Relaxed structures from a DFT study of CCHNC adsorbed on Ni(111)

They can include metastable forms and reference structures, such as a clean host or a free molecule. Learned potentials proposed many of the starting structures, and made any amorphous part.

A slab (C3HNNi64, net moment 37.6 μB), relaxed in rev-vdW-DF2 with the first 32 atoms held:
69
Lattice="9.8909 0 0 -4.9455 8.5658 0 0 0 22.5" pbc="T T F"
Ni 0 0 6
Ni 2.473 0 6
Ni 4.946 0 6
Ni 7.418 0 6
Ni -1.236 2.141 6
Ni 1.236 2.141 6
Ni 3.709 2.141 6
Ni 6.182 2.141 6
Ni -2.473 4.283 6
Ni 0 4.283 6
Ni 2.473 4.283 6
Ni 4.946 4.283 6
Ni -3.709 6.424 6
Ni -1.236 6.424 6
Ni 1.236 6.424 6
Ni 3.709 6.424 6
Ni 0 1.428 8.019
Ni 2.473 1.428 8.019
Ni 4.946 1.428 8.019
Ni 7.418 1.428 8.019
Ni -1.236 3.569 8.019
Ni 1.236 3.569 8.019
Ni 3.709 3.569 8.019
Ni 6.182 3.569 8.019
Ni -2.473 5.71 8.019
Ni 0 5.71 8.019
Ni 2.473 5.71 8.019
Ni 4.946 5.71 8.019
Ni -3.709 7.852 8.019
Ni -1.236 7.852 8.019
Ni 1.236 7.852 8.019
Ni 3.709 7.852 8.019
Ni 1.233 0.706 10.032
Ni 3.709 0.711 10.023
Ni 2.475 2.849 10.024
Ni 4.952 2.853 10.034
Ni 7.425 2.852 10.036
Ni 1.241 4.971 9.995
Ni 6.188 4.995 10.036
Ni -0.016 7.146 9.995
Ni 2.497 7.145 9.995
Ni 6.198 0.698 10.052
Ni 8.654 0.709 10.053
Ni 0 2.859 10.056
Ni -1.226 4.997 10.057
Ni 3.711 5.011 10.051
Ni -2.465 7.126 10.056
Ni 4.947 7.131 10.052
Ni 1.214 6.404 11.898
Ni 0.026 0.007 12.038
Ni 4.916 0.032 12.009
Ni 1.239 2.134 12.032
Ni 3.711 2.135 12.028
Ni 6.185 2.131 12.036
Ni 8.653 2.135 12.042
Ni 2.494 4.232 12.01
Ni 4.946 4.28 12.035
Ni 7.39 4.26 12.042
Ni 6.18 6.415 12.04
Ni -2.474 8.56 12.031
Ni -0.003 4.267 12.163
Ni -1.244 6.416 12.163
Ni 3.697 6.423 12.153
Ni 2.472 8.548 12.152
C 0.1 5.757 13.298
C 2.362 7.071 13.33
C 0.687 6.099 14.537
N 1.854 6.785 14.486
H 0.264 5.849 15.512

A slab (C3HNNi64, net moment 37.7 μB), relaxed in rev-vdW-DF2 with the first 32 atoms held:
69
Lattice="9.8909 0 0 -4.9455 8.5658 0 0 0 22.5" pbc="T T F"
Ni 0 0 6
Ni 2.473 0 6
Ni 4.946 0 6
Ni 7.418 0 6
Ni -1.236 2.141 6
Ni 1.236 2.141 6
Ni 3.709 2.141 6
Ni 6.182 2.141 6
Ni -2.473 4.283 6
Ni 0 4.283 6
Ni 2.473 4.283 6
Ni 4.946 4.283 6
Ni -3.709 6.424 6
Ni -1.236 6.424 6
Ni 1.236 6.424 6
Ni 3.709 6.424 6
Ni 0 1.428 8.019
Ni 2.473 1.428 8.019
Ni 4.946 1.428 8.019
Ni 7.418 1.428 8.019
Ni -1.236 3.569 8.019
Ni 1.236 3.569 8.019
Ni 3.709 3.569 8.019
Ni 6.182 3.569 8.019
Ni -2.473 5.71 8.019
Ni 0 5.71 8.019
Ni 2.473 5.71 8.019
Ni 4.946 5.71 8.019
Ni -3.709 7.852 8.019
Ni -1.236 7.852 8.019
Ni 1.236 7.852 8.019
Ni 3.709 7.852 8.019
Ni 1.243 0.71 10.033
Ni 3.713 0.704 10.031
Ni 6.18 0.712 10.021
Ni 0.007 2.853 10.033
Ni 2.478 2.856 10.027
Ni 4.95 2.857 10.026
Ni 7.425 2.851 10.032
Ni -1.228 4.996 10.033
Ni 3.716 4.995 10.019
Ni 6.187 5.007 10.045
Ni -2.47 7.13 10.049
Ni 2.472 7.139 10.009
Ni 4.959 7.142 10.007
Ni 8.66 0.701 10.056
Ni 1.247 5.011 10.051
Ni 0.013 7.13 10.054
Ni 2.506 0.008 12.035
Ni 4.928 0.013 12.031
Ni 1.248 2.148 12.028
Ni 3.716 2.142 12.026
Ni 6.188 2.146 12.025
Ni -1.227 2.155 12.031
Ni -2.457 4.276 12.033
Ni 0.011 4.282 12.037
Ni 2.482 4.253 12.021
Ni 4.959 4.251 12.02
Ni -1.224 6.412 12.04
Ni 3.727 6.408 12.025
Ni 0.043 0.031 12.086
Ni 7.383 0.027 12.057
Ni -3.67 6.402 12.155
Ni 1.235 6.415 12.177
C 4.987 7.125 13.289
C 2.444 7.164 13.338
N 2.993 7.348 14.495
C 4.353 7.381 14.519
H 4.866 7.614 15.455

A slab (C3HNNi64, net moment 37.7 μB), relaxed in rev-vdW-DF2 with the first 32 atoms held:
69
Lattice="9.8909 0 0 -4.9455 8.5658 0 0 0 22.5" pbc="T T F"
Ni 0 0 6
Ni 2.473 0 6
Ni 4.946 0 6
Ni 7.418 0 6
Ni -1.236 2.141 6
Ni 1.236 2.141 6
Ni 3.709 2.141 6
Ni 6.182 2.141 6
Ni -2.473 4.283 6
Ni 0 4.283 6
Ni 2.473 4.283 6
Ni 4.946 4.283 6
Ni -3.709 6.424 6
Ni -1.236 6.424 6
Ni 1.236 6.424 6
Ni 3.709 6.424 6
Ni 0 1.428 8.019
Ni 2.473 1.428 8.019
Ni 4.946 1.428 8.019
Ni 7.418 1.428 8.019
Ni -1.236 3.569 8.019
Ni 1.236 3.569 8.019
Ni 3.709 3.569 8.019
Ni 6.182 3.569 8.019
Ni -2.473 5.71 8.019
Ni 0 5.71 8.019
Ni 2.473 5.71 8.019
Ni 4.946 5.71 8.019
Ni -3.709 7.852 8.019
Ni -1.236 7.852 8.019
Ni 1.236 7.852 8.019
Ni 3.709 7.852 8.019
Ni 1.246 0.714 10.034
Ni 3.717 0.718 10.04
Ni 6.186 0.714 10.034
Ni 8.659 0.713 10.033
Ni 4.951 2.842 10.02
Ni 0.008 2.856 10.033
Ni 2.48 2.86 10.039
Ni 7.427 2.86 10.032
Ni 3.707 4.995 10.018
Ni 6.195 4.993 10.022
Ni -2.465 7.134 10.027
Ni 0.003 7.129 10.028
Ni 2.474 7.134 10.028
Ni 4.951 7.128 10.03
Ni -1.241 4.984 10.056
Ni 1.247 4.987 10.051
Ni -1.198 2.122 12.034
Ni 1.219 2.124 12.038
Ni 0.007 4.283 12.035
Ni 4.947 4.283 12.03
Ni -3.699 6.439 12.017
Ni -1.23 6.42 12.034
Ni 1.237 6.425 12.03
Ni 3.712 6.444 12.018
Ni -4.935 8.555 12.029
Ni -2.466 8.55 12.029
Ni 0.01 8.56 12.02
Ni 2.484 8.551 12.028
Ni 3.68 2.104 12.095
Ni 6.245 2.112 12.068
Ni -2.453 4.285 12.179
Ni 2.457 4.294 12.157
C 6.235 3.539 13.346
C 3.69 3.575 13.297
C 4.328 3.352 14.534
N 5.687 3.38 14.51
H 3.816 3.15 15.477

A slab (C3HNNi64, net moment 37.5 μB), relaxed in rev-vdW-DF2 with the first 32 atoms held:
69
Lattice="9.8909 0 0 -4.9455 8.5658 0 0 0 22.5" pbc="T T F"
Ni 0 0 6
Ni 2.473 0 6
Ni 4.946 0 6
Ni 7.418 0 6
Ni -1.236 2.141 6
Ni 1.236 2.141 6
Ni 3.709 2.141 6
Ni 6.182 2.141 6
Ni -2.473 4.283 6
Ni 0 4.283 6
Ni 2.473 4.283 6
Ni 4.946 4.283 6
Ni -3.709 6.424 6
Ni -1.236 6.424 6
Ni 1.236 6.424 6
Ni 3.709 6.424 6
Ni 0 1.428 8.019
Ni 2.473 1.428 8.019
Ni 4.946 1.428 8.019
Ni 7.418 1.428 8.019
Ni -1.236 3.569 8.019
Ni 1.236 3.569 8.019
Ni 3.709 3.569 8.019
Ni 6.182 3.569 8.019
Ni -2.473 5.71 8.019
Ni 0 5.71 8.019
Ni 2.473 5.71 8.019
Ni 4.946 5.71 8.019
Ni -3.709 7.852 8.019
Ni -1.236 7.852 8.019
Ni 1.236 7.852 8.019
Ni 3.709 7.852 8.019
Ni 1.234 0.712 10.027
Ni 3.723 0.7 10.02
Ni 6.187 0.712 10.023
Ni 8.655 0.718 10.022
Ni 2.475 2.842 10.024
Ni 4.959 2.847 10.018
Ni -0.002 2.869 10.019
Ni 7.429 2.869 10.025
Ni 6.187 4.996 10.024
Ni -2.463 7.136 10.043
Ni 0.01 7.116 10.035
Ni 2.476 7.128 10.035
Ni 4.945 7.128 10.033
Ni -1.225 5.028 10.068
Ni 1.258 4.973 10.061
Ni 3.697 4.971 10.064
Ni 2.35 0.009 12.025
Ni 3.839 2.131 12.014
Ni 6.244 2.135 12.014
Ni 8.645 2.145 12.025
Ni -2.456 4.303 12.035
Ni -0.025 4.303 12.037
Ni 4.995 4.281 12.024
Ni 1.29 6.365 12.042
Ni 3.707 6.381 12.041
Ni 6.158 6.397 12.024
Ni 0.102 8.517 12.043
Ni 2.496 8.547 12.03
Ni 4.888 8.547 12.016
Ni 1.16 2.134 12.059
Ni 2.482 4.197 12.247
Ni -1.224 6.474 12.238
C 2.474 2.586 13.259
C -1.201 8.048 13.293
N 3.039 0.309 13.989
C 3.302 1.732 14.01
H 3.993 2.07 14.79

A slab (C3HNNi64, net moment 37.5 μB), relaxed in rev-vdW-DF2 with the first 32 atoms held:
69
Lattice="9.8909 0 0 -4.9455 8.5658 0 0 0 22.5" pbc="T T F"
Ni 0 0 6
Ni 2.473 0 6
Ni 4.946 0 6
Ni 7.418 0 6
Ni -1.236 2.141 6
Ni 1.236 2.141 6
Ni 3.709 2.141 6
Ni 6.182 2.141 6
Ni -2.473 4.283 6
Ni 0 4.283 6
Ni 2.473 4.283 6
Ni 4.946 4.283 6
Ni -3.709 6.424 6
Ni -1.236 6.424 6
Ni 1.236 6.424 6
Ni 3.709 6.424 6
Ni 0 1.428 8.019
Ni 2.473 1.428 8.019
Ni 4.946 1.428 8.019
Ni 7.418 1.428 8.019
Ni -1.236 3.569 8.019
Ni 1.236 3.569 8.019
Ni 3.709 3.569 8.019
Ni 6.182 3.569 8.019
Ni -2.473 5.71 8.019
Ni 0 5.71 8.019
Ni 2.473 5.71 8.019
Ni 4.946 5.71 8.019
Ni -3.709 7.852 8.019
Ni -1.236 7.852 8.019
Ni 1.236 7.852 8.019
Ni 3.709 7.852 8.019
Ni 1.238 0.731 10.034
Ni 3.71 0.71 10.015
Ni 6.209 0.716 9.993
Ni 8.673 0.729 10.026
Ni 7.426 2.85 10.028
Ni -1.226 4.974 10.021
Ni 3.713 4.984 10.04
Ni 6.183 4.986 10.033
Ni 0.011 7.118 9.992
Ni 2.475 7.131 10.032
Ni 4.945 7.141 10.025
Ni -2.488 7.153 10.008
Ni 2.5 2.832 10.077
Ni 4.934 2.827 10.072
Ni 0.019 2.885 10.077
Ni 1.246 4.978 10.065
Ni 0.085 8.542 11.941
Ni 0.004 0.002 12.028
Ni 7.472 0.001 12.004
Ni 6.225 2.125 12.025
Ni -1.212 2.169 12.043
Ni 4.939 4.23 12.046
Ni 7.393 4.252 12.027
Ni -1.309 6.391 11.952
Ni 3.733 6.404 12.029
Ni 6.151 6.4 12.01
Ni 1.217 2.173 12.056
Ni 2.525 4.221 12.059
Ni 1.319 6.416 12.088
Ni -2.514 8.543 12.069
Ni 3.737 1.997 12.313
Ni 0.003 4.393 12.322
C 3.803 0.252 13.327
C -0.064 6.101 13.285
C -0.377 6.868 14.448
N -0.846 8.133 14.382
H -0.256 6.443 15.45
